Relaxed structures: amorphous SiO2/HfO2 with an oxide layer of 75% B and 25% Ac

Each slab has the added oxide between SiO2 below and HfO2 above. Learned potentials melted, quenched and relaxed it. DFT then relaxed only its middle, for up to 12 steps.

A slab (Ac2B6Hf24O108Si24), relaxed in r2SCAN:
164
Lattice="10.5 0 0 0 10.5 0 0 0 29" pbc="T T F"
O 5.556 5.339 5.299
O 2.915 6.08 5.326
O 3.831 10.454 5.338
O 4.749 7.971 5.419
O 6.627 9.704 5.442
O 1.243 9.675 5.573
Si 4.431 6.442 5.804
O 9.223 9.119 5.841
O 7.293 3.114 5.851
Si 5.069 9.499 5.878
O 1.045 4.351 5.96
O 0.517 7.113 5.958
Si 2.395 0.167 6.136
O 1.891 1.73 6.191
Si 1.555 5.878 6.215
O 9.864 2.401 6.262
Si 6.113 4.17 6.297
Si 0.204 8.68 6.349
Si 7.862 9.688 6.519
Si 0.844 2.901 6.696
Si 8.362 2.306 6.828
O 4.822 3.277 6.77
O 8.015 0.734 7.007
O 4.457 6.346 7.418
O 5.171 9.845 7.477
O 6.718 4.893 7.636
O 2.683 10.059 7.623
O 7.599 8.615 7.734
O 1.917 5.953 7.796
O 0.293 8.938 7.956
Si 4.509 2.993 8.349
O 8.348 3.036 8.299
O 0.941 3.118 8.309
O 3.85 1.557 8.548
Si 3.371 5.82 8.481
Si 4.021 10.445 8.459
Si 7.117 3.914 8.88
O 3.652 4.265 8.899
O 5.885 2.923 9.194
Si 7.461 8.362 9.293
Si 10.378 8.443 9.457
O 8.923 7.713 9.613
O 3.608 6.751 9.773
O 6.204 7.487 9.807
Si 0.789 3.055 9.932
O 4.306 9.857 9.892
O 0.864 7.284 10.043
O 7.395 9.812 10.003
O 7.463 4.708 10.249
O 10.085 2.004 10.281
O 10.4 9.799 10.342
O 0.44 4.596 10.416
Si 4.893 7.071 10.708
O 2.065 2.439 10.76
Si 0.591 6.067 11.077
Si 10.089 0.654 11.184
O 5.289 5.688 11.451
Si 4.482 9.854 11.504
Si 7.461 9.94 11.616
Si 6.725 4.966 11.695
O 4.456 8.233 11.775
O 8.641 0.512 11.933
O 3.32 0.316 12.045
O 1.969 5.919 12.021
O 5.947 10.341 12.043
O 9.953 6.567 12.1
Si 2.223 1.539 12.161
O 7.944 8.517 12.222
O 0.749 0.797 12.301
O 6.488 3.548 12.448
O 7.556 5.96 12.65
Si 8.611 7.168 12.856
B 7.322 2.828 13.257
B 2.076 5.731 13.291
O 2.539 2.451 13.405
O 8.633 3.269 13.365
O 6.947 1.701 13.896
B 9.541 2.915 14.318
O 0.213 3.561 14.415
O 9.009 7.485 14.367
O 2.075 5.627 14.519
B 6.354 1.305 15.069
O 9.26 1.953 15.311
Hf 1.792 2.429 15.325
O 1.285 0.614 15.351
O 5.108 1.76 15.381
Ac 10.207 5.769 15.72
Ac 9.889 9.834 15.663
B 4.76 3.029 15.817
O 7.001 0.467 15.922
O 5.724 3.992 15.991
O 0.796 7.889 16.133
O 3.467 3.197 16.155
O 8.472 3.85 16.443
B 8.851 2.55 16.502
O 0.932 2.951 17.184
O 8.746 1.781 17.63
Hf 6.796 4.45 17.594
O 8.044 6.185 17.586
O 8.008 9.262 17.791
O 5.443 6.046 17.923
O 5.492 9.35 17.898
O 2.708 9.508 17.873
Hf 6.814 0.454 17.967
O 0.342 6.067 18.01
Hf 1.34 8.056 18.023
O 0.016 9.573 18.027
O 6.126 2.44 18.08
Hf 6.758 7.668 18.311
Hf 1.57 2.681 18.971
O 3.089 1.346 19.067
O 3.161 4.061 19.208
O 8.236 4.165 19.197
O 3.028 7.439 19.197
Hf 3.994 9.451 19.236
Hf 9.453 5.875 19.333
Hf 4.649 2.505 19.435
Hf 4.169 5.86 19.492
Hf 9.271 9.355 19.497
O 8.103 0.575 19.664
Hf 8.98 2.367 19.692
O 8.25 7.589 19.686
O 5.446 0.618 19.812
O 0.237 1.213 19.779
O 0.177 4.03 19.875
O 5.61 4.308 19.882
O 5.461 7.705 19.893
O 0.237 7.797 19.886
O 1.964 2.477 21.478
O 7.214 2.477 21.476
O 1.965 5.977 21.48
O 7.215 5.979 21.477
O 1.968 9.472 21.482
O 7.216 9.475 21.478
O 4.687 2.485 21.671
O 9.937 2.476 21.67
O 4.686 5.987 21.673
O 9.938 5.98 21.674
O 4.687 9.482 21.673
O 9.939 9.476 21.673
Hf 0.553 0.727 21.96
Hf 5.802 0.733 21.959
Hf 0.552 4.228 21.96
Hf 5.802 4.236 21.959
Hf 0.556 7.728 21.965
Hf 5.805 7.734 21.962
Hf 3.217 2.483 23.061
Hf 8.465 2.476 23.06
Hf 3.217 5.984 23.065
Hf 8.467 5.978 23.062
Hf 3.22 9.481 23.066
Hf 8.468 9.476 23.062
O 1.921 0.733 23.435
O 7.17 0.731 23.434
O 1.921 4.233 23.435
O 7.171 4.231 23.434
O 1.926 7.728 23.441
O 7.175 7.729 23.436
O 4.363 0.734 23.484
O 9.612 0.727 23.484
O 4.363 4.235 23.486
O 9.612 4.225 23.483
O 4.369 7.735 23.492
O 9.617 7.729 23.49

A slab (Ac2B6Hf24O108Si24), relaxed in r2SCAN:
164
Lattice="10.5 0 0 0 10.5 0 0 0 29" pbc="T T F"
O 7.792 6.409 5.344
O 9.318 0.576 5.458
O 4.4 3.028 5.534
O 6.5 4.325 5.497
O 5.131 6.697 5.452
O 0.735 9.336 5.482
O 9.634 3.344 5.628
O 1.735 3.892 5.719
O 2.828 7.731 5.741
O 7.236 1.981 5.783
O 10.344 5.91 5.835
Si 6.416 5.857 5.919
Si 8.843 1.992 6.118
Si 5.953 2.95 6.099
O 9.013 8.357 6.098
Si 0.259 4.372 6.239
Si 9.833 9.723 6.194
Si 9.035 6.769 6.3
Si 2.049 9.017 6.339
Si 3.193 3.701 6.447
O 2.794 10.474 6.447
Si 3.943 6.858 6.555
O 3.531 5.275 6.928
O 6.294 5.914 7.548
O 3.059 2.506 7.57
O 9.304 1.963 7.687
O 5.747 2.725 7.688
Si 2.815 0.906 7.799
O 4.352 7.884 7.791
O 1.593 8.544 7.822
O 9.842 10.011 7.794
O 0.318 4.396 7.866
O 8.743 6.346 7.872
Si 10.226 0.905 8.521
O 1.346 0.961 8.49
O 3.918 0.04 8.685
Si 7.461 5.685 8.65
O 7.516 4.09 8.967
Si 4.287 8.976 9.019
Si 6.345 2.985 9.168
O 1.55 6.168 9.315
Si 1.663 7.826 9.293
Si 0.455 4.93 9.384
O 7.12 1.718 9.785
O 5.676 9.185 9.837
O 7.072 6.645 9.876
O 3.129 8.256 9.925
O 9.649 0.746 10.004
O 5.174 3.468 10.171
O 9.653 5.57 10.166
O 0.484 8.371 10.242
O 0.66 3.581 10.326
Si 8.307 1.218 10.766
Si 6.17 9.556 11.346
Si 6.718 6.586 11.436
O 7.55 10.434 11.475
Si 4.818 4.08 11.65
O 5.435 5.64 11.637
B 0.582 7.989 11.591
O 8.974 2.433 11.653
Si 10.449 3.186 11.766
Si 9.469 5.873 11.767
O 6.351 8.062 12.023
O 3.333 4.377 12.068
O 9.976 7.338 12.134
O 4.954 10.297 12.123
O 7.929 5.896 12.207
O 1.673 8.101 12.301
O 10.224 4.634 12.527
O 0.908 2.261 12.676
O 5.661 3.169 12.729
Ac 3.451 6.745 12.97
O 3.24 1.316 13.525
Si 4.203 10.491 13.553
B 6.514 3.199 13.769
O 7.722 3.868 13.788
Si 1.887 2.089 13.951
O 3.437 9.168 14.048
O 5.327 0.188 14.705
O 2.005 3.522 14.736
O 5.119 5.931 14.65
O 6.355 2.534 14.99
O 1.21 1.071 15.101
O 2.166 6.64 15.142
B 6.127 6.168 15.432
O 9.527 1.995 15.456
O 6.693 7.478 15.531
Hf 8.225 3.499 15.617
B 0.203 1.537 15.938
Hf 1.459 5.047 15.871
O 9.958 4.564 16.263
O 6.721 5.129 16.259
Ac 2.73 8.944 16.3
Hf 5.848 0.951 16.369
B 7.161 8.182 16.553
O 7.082 9.58 16.781
O 7.354 2.366 17.227
O 0.464 1.551 17.3
O 4.313 0.136 17.362
O 4.742 2.561 17.423
O 4.427 7.69 17.365
O 0.915 6.319 17.606
O 7.854 7.602 17.636
O 1.788 3.992 17.719
Hf 5.91 4.153 17.89
O 0.741 9.33 18.214
Hf 10.236 4.404 18.298
O 3.885 4.972 18.314
O 8.125 4.424 18.394
B 2.899 4.013 18.532
Hf 7.633 9.449 18.817
O 6.385 0.545 19.018
Hf 0.663 0.662 19.03
O 9.022 0.38 19.085
Hf 4.3 1.351 19.054
Hf 4.442 6.957 19.074
Hf 0.696 7.522 19.105
Hf 7.897 2.098 19.162
O 6.075 5.69 19.223
Hf 7.937 6.396 19.296
O 2.574 0.482 19.395
O 2.967 3.104 19.548
O 9.827 2.838 19.576
O 9.876 5.821 19.573
O 2.634 7.819 19.633
O 6.097 3 19.656
O 6.225 8.202 19.671
O 9.252 8.245 19.672
O 0.864 1.701 21.3
O 4.361 1.702 21.3
O 7.862 1.703 21.301
O 0.864 6.952 21.292
O 4.364 6.953 21.292
O 7.865 6.953 21.293
O 0.864 4.228 21.49
O 4.361 4.228 21.487
O 7.862 4.229 21.489
O 0.863 9.48 21.489
O 4.369 9.481 21.488
O 7.867 9.482 21.486
Hf 2.612 3.111 21.782
Hf 6.111 3.114 21.779
Hf 9.612 3.113 21.781
Hf 2.616 8.365 21.772
Hf 6.117 8.365 21.773
Hf 9.614 8.364 21.775
Hf 0.864 0.448 22.883
Hf 4.366 0.448 22.882
Hf 7.866 0.449 22.883
Hf 0.865 5.7 22.877
Hf 4.363 5.701 22.875
Hf 7.864 5.701 22.877
O 2.612 6.993 23.245
O 6.114 6.996 23.247
O 9.617 6.994 23.249
O 2.611 1.741 23.258
O 6.109 1.745 23.255
O 9.616 1.743 23.255
O 2.614 4.551 23.307
O 6.111 4.555 23.301
O 9.613 4.553 23.304
O 2.617 9.799 23.302
O 6.119 9.802 23.304
O 9.612 9.8 23.307

A slab (Ac2B6Hf24O108Si24), relaxed in r2SCAN:
164
Lattice="10.5 0 0 0 10.5 0 0 0 29" pbc="T T F"
O 3.676 7.601 5.246
O 3.082 10.198 5.379
O 2.122 2.226 5.542
O 2.661 4.949 5.536
O 5.307 5.463 5.461
O 0.123 4.007 5.737
Si 3.829 6.07 5.843
O 5.762 9.239 5.752
Si 4.127 9.036 5.925
O 0.396 0.261 5.97
O 7.866 4.524 5.994
O 7.292 7.121 5.986
O 8.358 9.813 6.049
Si 1.979 0.696 6.118
O 8.884 2.026 6.095
Si 1.704 3.715 6.099
Si 6.698 5.622 6.341
Si 9.169 3.607 6.419
Si 7.172 8.71 6.418
Si 9.377 0.523 6.548
O 3.804 6.419 7.425
O 4.008 9.13 7.541
O 2.336 0.606 7.713
O 1.901 3.538 7.701
O 6.119 5.39 7.893
O 9.402 3.874 8.005
O 7.287 8.563 8.052
O 9.405 0.626 8.174
O 8.967 6.445 8.288
Si 3.455 10.267 8.537
Si 4.685 5.792 8.616
Si 9.754 5.168 8.909
O 0.86 5.498 8.962
Si 8.414 7.812 8.963
O 4.608 0.813 9.059
Si 1.996 4.32 9.086
O 3.566 4.712 9.251
O 9.673 8.848 9.281
Si 9.684 10.461 9.597
O 2.848 9.489 9.813
O 5.056 6.563 9.989
O 0.525 0.712 10.19
O 1.34 3.332 10.195
O 9.159 4.909 10.379
O 7.84 7.493 10.442
O 8.426 0.237 10.599
Si 4.553 1.167 10.635
O 3.058 1.696 10.937
Si 1.482 1.864 10.861
O 5.588 2.341 10.958
Si 3.248 9.362 11.408
O 4.654 10.285 11.499
O 9.386 2.569 11.622
Si 4.676 6.668 11.585
Si 8.919 4.106 11.736
O 3.564 7.813 11.74
Si 7.544 7.728 11.986
O 7.337 4 12.061
Si 8.11 0.258 12.199
Si 6.324 2.755 12.349
O 6.03 7.267 12.304
O 2.126 9.936 12.35
B 10.12 1.726 12.395
O 0.977 1.955 12.447
O 4.206 5.336 12.368
O 7.597 9.261 12.527
O 7.087 1.371 12.745
O 9.567 0.597 12.898
O 9.801 4.762 12.914
O 8.456 6.943 13.071
O 5.276 3.214 13.466
Si 9.665 6.095 13.806
O 0.504 7.036 13.791
Si 4.569 4.667 13.877
Ac 2.149 0.498 14.418
O 5.489 5.694 14.635
O 3.17 4.172 14.654
O 4.13 9.559 14.787
B 1 7.604 14.935
O 2.14 8.355 14.883
Ac 6.298 7.993 15.034
O 9.398 5.703 15.337
B 3.463 8.504 15.308
O 8.053 10.127 15.251
B 9.286 10.27 15.412
O 0.049 10.418 15.475
B 2.865 3.204 15.609
O 1.558 2.784 15.902
O 3.875 2.401 16.11
O 0.324 7.515 16.116
O 4.108 7.643 16.126
B 9.463 6.749 16.319
O 8.303 7.57 16.25
O 6.249 1.39 17.822
O 9.536 1.387 17.796
O 9.556 3.86 17.842
O 9.654 6.457 17.757
O 6.149 9.094 17.821
Hf 0.733 2.722 17.88
O 6.231 3.896 17.88
O 6.091 6.643 17.89
O 2.555 9.101 17.889
Hf 4.587 2.68 18.005
O 2.55 6.548 17.959
O 2.65 3.637 18.073
O 9.632 9.017 18.089
Hf 4.316 7.704 18.187
Hf 0.891 7.774 18.249
Hf 7.889 2.531 18.286
Hf 7.826 7.818 18.266
O 1.129 1.087 19.056
O 4.197 1.056 19.171
Hf 6.125 10.451 19.308
Hf 9.668 0.006 19.355
Hf 2.6 5.138 19.428
Hf 6.12 5.232 19.413
Hf 9.616 5.162 19.425
Hf 2.639 10.32 19.46
O 7.891 1.092 19.699
O 0.794 6.348 19.705
O 4.345 6.292 19.675
O 7.909 6.339 19.662
O 0.783 3.782 19.794
O 4.472 3.79 19.839
O 4.399 9.058 19.838
O 7.897 3.804 19.889
O 0.896 9.107 19.907
O 7.804 9.121 19.865
O 2.625 4.969 21.537
O 6.128 4.972 21.538
O 9.617 4.97 21.54
O 2.623 10.218 21.532
O 6.123 10.22 21.527
O 9.614 10.22 21.529
O 2.628 2.44 21.726
O 6.125 2.443 21.731
O 9.623 2.444 21.728
O 2.627 7.69 21.728
O 6.129 7.69 21.731
O 9.626 7.69 21.728
Hf 0.876 3.557 22.017
Hf 4.377 3.557 22.019
Hf 7.874 3.56 22.022
Hf 0.875 8.805 22.014
Hf 4.378 8.804 22.012
Hf 7.876 8.806 22.012
Hf 2.626 0.968 23.115
Hf 6.124 0.966 23.115
Hf 9.622 0.969 23.114
Hf 2.627 6.22 23.12
Hf 6.128 6.219 23.125
Hf 9.625 6.22 23.124
O 0.877 2.113 23.538
O 4.373 2.112 23.544
O 7.874 2.115 23.545
O 0.877 4.923 23.492
O 4.376 4.922 23.494
O 7.873 4.923 23.502
O 0.876 7.366 23.543
O 4.377 7.365 23.543
O 7.879 7.368 23.547
O 0.868 10.172 23.485
O 4.378 10.17 23.485
O 7.871 10.173 23.486

A slab (Ac2B6Hf24O108Si24), relaxed in r2SCAN:
164
Lattice="10.5 0 0 0 10.5 0 0 0 29" pbc="T T F"
O 2.317 4.683 5.185
O 10.159 4.002 5.348
O 4.77 3.497 5.379
O 4.715 6.122 5.456
O 7.372 3.883 5.738
Si 3.841 4.795 5.778
O 1.594 2.268 5.959
Si 1.159 3.825 5.974
O 6.919 7.622 5.99
O 6.469 1.469 6.211
O 2.811 0.039 6.332
Si 6.066 3.047 6.262
Si 8.874 3.632 6.299
O 8.157 9.908 6.332
Si 5.41 7.195 6.466
O 4.389 8.449 6.534
O 8.982 2.022 6.593
O 9.612 7.793 6.746
Si 7.846 0.887 6.888
Si 8.081 8.376 6.873
Si 2.26 1.358 7.108
Si 3.17 9.232 7.225
O 3.602 4.779 7.377
O 1.856 8.238 7.391
O 1.033 4.197 7.561
O 8.996 4.578 7.622
O 5.712 3.369 7.834
O 3.384 2.216 7.92
Si 0.318 7.854 7.867
O 5.585 6.609 7.981
O 1.217 0.791 8.211
Si 4.162 3.597 8.319
O 7.567 8.204 8.433
O 7.768 0.681 8.474
Si 10.361 4.846 8.475
O 0.245 6.421 8.641
O 3.718 9.927 8.601
O 10.392 9.069 8.843
Si 6.332 7.452 9.172
Si 0.625 10.394 9.386
O 5.684 0.905 9.728
O 3.86 4.125 9.802
Si 7.258 1.202 9.89
O 10.042 4.167 9.94
O 5.492 8.639 9.921
Si 4.739 10.085 9.859
O 7.694 2.76 10.046
O 10.119 0.919 10.079
O 6.733 6.321 10.233
O 1.624 9.835 10.536
Si 8.865 3.519 10.895
O 7.901 0.423 11.192
O 4.086 10.492 11.282
Si 3.837 4.226 11.418
Si 9.452 0.82 11.547
Si 6.707 5.519 11.635
O 8.094 4.675 11.729
O 5.38 4.578 11.817
O 3.363 2.705 11.853
O 9.47 2.416 11.976
O 2.847 5.428 12.024
Si 1.391 9.702 12.144
Si 3.626 1.139 12.335
O 10.312 10.21 12.388
O 1.825 8.162 12.562
O 6.71 6.601 12.818
O 2.248 0.411 12.861
Si 2.664 6.765 13.057
O 4.173 7.285 13.308
O 4.729 1.352 13.506
Si 5.666 7.115 13.941
O 6.041 8.63 14.313
B 4.577 2.388 14.421
O 2.001 6.322 14.462
O 5.575 3.178 14.788
O 3.236 2.588 14.883
O 5.695 6.085 15.167
B 6.496 9.574 15.166
O 7.78 9.979 15.185
B 2.524 1.46 15.296
O 0.44 9.823 15.316
O 1.116 1.695 15.362
O 3.029 0.319 15.675
Ac 1.094 4.37 15.68
O 8.999 7.276 15.684
B 0.385 0.587 15.789
Hf 6.489 4.456 16.042
O 8.313 3.444 16.084
O 5.572 10.013 16.114
Ac 2.521 8.671 16.366
Hf 9.105 9.108 16.375
B 8.978 6.332 16.677
O 10.018 0.761 16.859
O 7.757 5.929 17.191
O 10.225 5.93 17.163
B 5.892 0.143 17.275
O 7.031 0.89 17.497
O 5.377 3.909 17.492
Hf 8.672 2.24 17.586
O 2.078 3.774 17.564
O 0.141 8.677 17.738
O 7.887 8.746 17.984
O 2.297 7.003 18.32
O 2.258 10.24 18.324
O 5.191 10.354 18.42
O 5.232 6.929 18.471
O 9.999 3.275 18.733
O 7.514 3.275 18.851
Hf 0.373 6.901 18.981
Hf 7.104 7.045 19.006
Hf 0.386 10.324 19.148
O 9.038 0.61 19.227
Hf 2.118 3.45 19.447
Hf 5.411 3.477 19.389
O 3.793 2.185 19.456
O 9.007 6.178 19.506
Hf 7.19 10.43 19.507
Hf 3.565 0.117 19.733
Hf 3.717 6.833 19.703
O 3.802 4.755 19.794
Hf 8.784 4.237 19.976
O 1.261 1.522 20.053
O 0.989 5.188 20.076
O 6.604 5.167 20.125
O 0.642 8.625 20.15
O 6.25 1.596 20.184
O 6.636 8.639 20.182
O 3.847 8.742 20.194
O 2.476 3.429 21.741
O 7.727 3.427 21.744
O 2.472 6.937 21.739
O 7.724 6.926 21.743
O 2.478 10.428 21.737
O 7.73 10.421 21.745
O 5.204 3.428 21.938
O 10.451 3.43 21.933
O 5.199 6.928 21.935
O 10.448 6.93 21.933
O 5.204 10.428 21.938
O 10.453 10.429 21.932
Hf 1.069 1.679 22.222
Hf 6.319 1.677 22.231
Hf 1.065 5.181 22.224
Hf 6.316 5.18 22.229
Hf 1.068 8.68 22.221
Hf 6.317 8.678 22.228
Hf 3.732 3.427 23.325
Hf 8.983 3.427 23.326
Hf 3.728 6.929 23.323
Hf 8.981 6.928 23.325
Hf 3.731 10.426 23.323
Hf 8.986 10.425 23.324
O 2.44 1.68 23.694
O 7.692 1.679 23.7
O 10.133 1.677 23.746
O 2.436 5.183 23.695
O 7.69 5.18 23.699
O 10.13 5.178 23.748
O 2.439 8.684 23.695
O 7.69 8.677 23.701
O 10.132 8.678 23.748
O 4.88 1.677 23.751
O 4.877 5.178 23.751
O 4.879 8.676 23.751

A slab (Ac2B6Hf24O108Si24), relaxed in r2SCAN:
164
Lattice="10.5 0 0 0 10.5 0 0 0 29" pbc="T T F"
O 1.498 8.148 5.196
O 4.139 8.991 5.325
O 9.318 9.075 5.297
O 3.448 6.298 5.615
O 6.758 9.815 5.565
Si 2.994 7.885 5.799
Si 0.307 8.926 5.987
O 0.81 10.486 6.09
Si 8.231 9.89 6.224
Si 5.265 9.789 6.251
O 5.073 0.924 6.426
O 8.931 0.849 6.615
O 4.364 3.748 6.656
O 0.397 2.699 6.868
Si 3.603 5.219 6.876
Si 0.012 1.104 6.978
Si 4.455 2.186 7.263
O 2.082 4.79 7.307
O 2.825 8.132 7.406
O 10.45 8.149 7.405
O 2.952 1.601 7.461
O 5.263 8.869 7.629
O 8.076 9.159 7.657
Si 1.056 3.74 7.976
O 4.382 6.175 7.984
O 8.307 6.559 8.076
Si 9.045 8.014 8.235
Si 4.171 7.804 8.265
O 0.596 0.721 8.476
O 5.297 2.321 8.662
Si 2.056 1.378 8.794
O 6.665 4.502 8.777
O 10.365 4.466 8.783
O 8.25 2.646 9.017
O 1.799 2.933 9.19
Si 6.654 2.971 9.342
Si 7.561 5.747 9.319
Si 9.332 3.641 9.79
O 3.943 8.238 9.782
O 9.32 8.312 9.764
O 2.875 0.65 9.952
O 6.691 6.796 10.216
O 8.566 4.968 10.363
O 6.588 2.636 10.93
O 9.986 2.686 10.931
O 9.088 0.107 11.158
Si 9.195 8.991 11.201
Si 3.807 8.25 11.383
Si 2.527 0.625 11.537
O 3.058 6.824 11.678
Si 6.683 7.405 11.73
O 0.948 0.547 11.756
Si 10.012 1.294 11.777
O 10.494 8.34 11.927
O 7.821 8.524 11.898
O 4.566 3.63 12.03
O 5.279 8.164 12.04
O 3.177 9.664 11.965
O 2.825 2.093 12.207
B 3.249 3.419 12.163
Si 5.907 2.75 12.412
O 2.409 4.528 12.363
B 2.359 5.918 12.42
O 6.936 6.294 12.843
O 5.723 1.383 13.225
O 9.611 1.616 13.303
O 1.452 6.465 13.335
O 6.697 3.783 13.396
Si 0.429 7.774 13.359
Si 6.256 5.266 13.886
O 4.691 5.545 14.077
O 9.586 7.302 14.098
O 1.123 9.002 14.105
Si 9.548 0.96 14.797
B 1.475 10.034 14.907
O 8.484 10.257 14.878
Ac 6.209 0.035 15.117
O 0.611 0.546 15.197
B 9.414 6.658 15.278
O 9.939 5.368 15.372
O 6.97 5.556 15.354
O 2.794 10.031 15.396
O 8.977 2.088 15.832
Ac 3.153 5.489 15.772
B 3.261 8.82 15.925
O 4.617 8.573 16.089
O 2.288 7.883 16.229
O 8.899 7.291 16.345
O 1.331 3.784 16.453
B 6.305 5.354 16.527
O 5.334 4.381 16.632
Si 0.114 4.814 16.707
O 6.638 1.289 17.5
O 0.645 6.082 17.63
O 6.506 6.256 17.596
Hf 8.572 2.338 17.746
O 3.477 1.49 17.883
O 9.701 4.124 17.852
O 6.886 9.071 17.94
O 0.036 1.518 18.012
O 3.52 6.633 17.99
Hf 8.658 8.09 18.092
O 10.462 9.021 18.067
Hf 1.795 2.576 18.237
Hf 5.184 2.815 18.227
O 3.381 3.977 18.153
O 7.089 3.672 18.279
Hf 1.75 7.895 18.319
Hf 5.116 7.936 18.276
O 3.404 9.153 18.253
O 8.698 6.521 19.299
O 8.555 1.185 19.439
Hf 6.866 0.072 19.467
Hf 10.451 0.079 19.512
Hf 6.999 5.237 19.537
Hf 3.47 0.164 19.56
Hf 10.391 5.262 19.585
Hf 3.482 5.395 19.588
O 5.238 1.303 19.723
O 1.742 1.221 19.792
O 1.472 3.907 19.848
O 1.682 6.518 19.842
O 5.267 6.544 19.793
O 5.185 4.006 19.953
O 1.618 9.233 19.994
O 5.227 9.233 19.959
O 8.652 9.248 19.951
O 8.726 4.135 20.141
O 3.428 5.144 21.658
O 6.909 5.147 21.66
O 10.428 5.148 21.655
O 3.411 10.392 21.654
O 6.931 10.394 21.66
O 10.426 10.399 21.66
O 3.421 2.615 21.841
O 6.916 2.621 21.847
O 3.424 7.867 21.849
O 10.426 7.871 21.847
O 10.422 2.625 21.857
O 6.928 7.871 21.857
Hf 1.674 3.738 22.138
Hf 5.166 3.741 22.142
Hf 8.669 3.736 22.14
Hf 1.675 8.989 22.14
Hf 5.174 8.982 22.139
Hf 8.678 8.99 22.146
Hf 3.418 1.151 23.236
Hf 6.919 1.155 23.238
Hf 10.422 1.153 23.244
Hf 3.423 6.401 23.242
Hf 6.923 6.4 23.244
Hf 10.426 6.405 23.238
O 1.676 5.111 23.61
O 5.169 5.109 23.62
O 8.671 5.111 23.606
O 1.67 10.361 23.616
O 5.169 10.36 23.602
O 8.676 10.362 23.617
O 1.676 2.303 23.666
O 5.166 2.301 23.666
O 8.665 2.302 23.666
O 1.673 7.553 23.668
O 5.173 7.551 23.669
O 8.678 7.551 23.669

A slab (Ac2B6Hf24O108Si24), relaxed in r2SCAN:
164
Lattice="10.5 0 0 0 10.5 0 0 0 29" pbc="T T F"
O 9.98 6.447 5.168
O 8.835 9.25 5.189
O 1.002 4.284 5.514
O 8.344 1.584 5.596
Si 9.176 7.733 5.807
O 3.7 4.014 5.932
O 8.813 4.104 5.91
O 4.013 0.08 5.97
O 2.123 1.965 6.035
Si 10.143 5.045 6.009
O 7.734 7.048 5.999
O 5.351 8.254 5.963
Si 8.335 0.041 6.118
O 6.27 3.27 6.18
Si 2.203 3.553 6.34
Si 7.845 2.907 6.431
O 1.362 9.98 6.394
O 6.756 10.362 6.457
Si 2.582 0.539 6.622
O 5.545 5.747 6.55
Si 5.262 9.753 6.586
Si 5.084 4.227 6.748
Si 6.294 7.138 6.68
O 10.095 8.07 7.103
O 9.394 0.018 7.373
Si 0.196 9.522 7.459
O 10.331 5.324 7.611
O 1.98 3.914 7.928
O 7.871 2.614 8.046
O 2.798 0.661 8.222
O 6.611 7.559 8.227
O 4.989 9.603 8.173
O 4.756 4.007 8.318
Si 0.583 4.335 8.658
O 10.26 2.956 8.83
O 0.914 9.46 8.908
Si 6.089 8.823 9.095
O 5.677 1.695 9.364
Si 8.743 2.857 9.351
Si 2.247 10.186 9.449
O 7.167 9.958 9.517
Si 4.879 3.095 9.708
O 3.114 8.883 9.872
O 0.691 5.152 10.022
Si 6.904 0.904 10.167
O 8.391 1.573 10.23
O 8.253 4.179 10.169
O 3.357 3.171 10.276
O 5.537 8.3 10.496
O 2.027 0.509 10.827
Si 4.083 8.555 11.119
O 5.643 3.426 11.177
Si 0.602 4.931 11.617
O 6.481 0.999 11.735
Si 8.139 4.606 11.737
Si 2.923 3.309 11.847
O 3.751 7.172 11.843
O 1.314 3.506 11.928
O 7.226 5.933 11.955
O 4.03 9.847 12.099
O 9.633 4.922 12.231
Si 2.768 0.405 12.295
O 1.391 6.157 12.281
Si 6.282 2.474 12.386
O 3.347 1.927 12.563
O 3.52 4.649 12.596
O 7.63 3.371 12.703
Si 2.929 6.166 12.762
B 7.123 6.48 13.216
O 6.296 7.653 13.284
O 1.982 10.427 13.573
O 5.699 2.139 13.842
O 7.676 6.009 14.308
O 2.952 6.814 14.253
B 5.748 8.21 14.303
B 5.188 2.347 15.115
O 1.016 5.732 15.139
B 1.938 6.758 15.199
O 5.175 8.811 15.218
O 0.298 3.56 15.356
B 1.364 4.433 15.39
O 5.153 3.667 15.497
O 2.669 4.117 15.625
Ac 7.783 4.144 15.727
Ac 2.948 10.004 15.674
O 4.947 1.34 15.979
B 0.142 2.295 15.969
O 9.312 1.991 16.214
O 1.863 7.68 16.169
O 1.282 1.569 16.268
Si 4.006 4.52 16.541
O 5.041 5.828 16.463
O 4.04 3.321 17.765
O 3.081 5.48 17.761
O 7.46 5.503 17.766
O 7.035 0.428 17.948
O 7.037 2.931 17.875
O 3.402 0.564 17.977
O 10.488 5.712 17.986
O 3.632 8.214 18.008
O 10.463 0.398 18.11
Hf 5.321 6.977 18.093
O 7.044 8.069 18.05
O 10.43 8.184 18.099
Hf 5.326 1.605 18.157
O 0.025 2.947 18.245
Hf 1.669 6.958 18.246
Hf 8.763 1.574 18.297
Hf 1.588 1.564 18.371
Hf 8.817 6.877 18.475
O 5.301 5.479 19.447
Hf 7.06 4.249 19.48
Hf 3.52 4.354 19.537
Hf 6.98 9.541 19.527
Hf 0.059 4.394 19.581
Hf 10.471 9.534 19.594
Hf 3.531 9.555 19.568
O 5.243 0.201 19.675
O 1.746 0.153 19.846
O 8.71 0.154 19.82
O 1.783 5.503 19.834
O 1.976 2.922 19.9
O 5.305 2.91 19.931
O 8.779 5.457 19.92
O 1.8 8.15 19.938
O 8.658 2.885 19.952
O 5.274 8.181 19.995
O 8.737 8.157 20.047
O 0.026 4.049 21.652
O 3.525 4.047 21.655
O 7.029 4.052 21.657
O 0.031 9.298 21.664
O 3.54 9.301 21.663
O 7.035 9.303 21.668
O 0.031 1.524 21.846
O 3.531 6.778 21.85
O 3.531 1.525 21.853
O 7.031 1.528 21.859
O 0.031 6.777 21.851
O 7.031 6.779 21.857
Hf 1.78 2.642 22.137
Hf 5.28 2.643 22.143
Hf 8.782 2.643 22.14
Hf 1.782 7.893 22.145
Hf 5.282 7.895 22.149
Hf 8.782 7.897 22.15
Hf 0.033 0.061 23.242
Hf 3.532 0.059 23.244
Hf 7.032 0.061 23.248
Hf 0.029 5.307 23.235
Hf 3.527 5.307 23.236
Hf 7.029 5.308 23.241
O 1.778 4.018 23.605
O 5.278 4.018 23.611
O 8.78 4.019 23.609
O 1.784 9.269 23.614
O 5.283 9.271 23.619
O 8.783 9.27 23.622
O 1.779 1.211 23.668
O 5.279 1.21 23.673
O 8.786 1.212 23.67
O 1.78 6.457 23.666
O 5.277 6.457 23.672
O 8.782 6.458 23.67
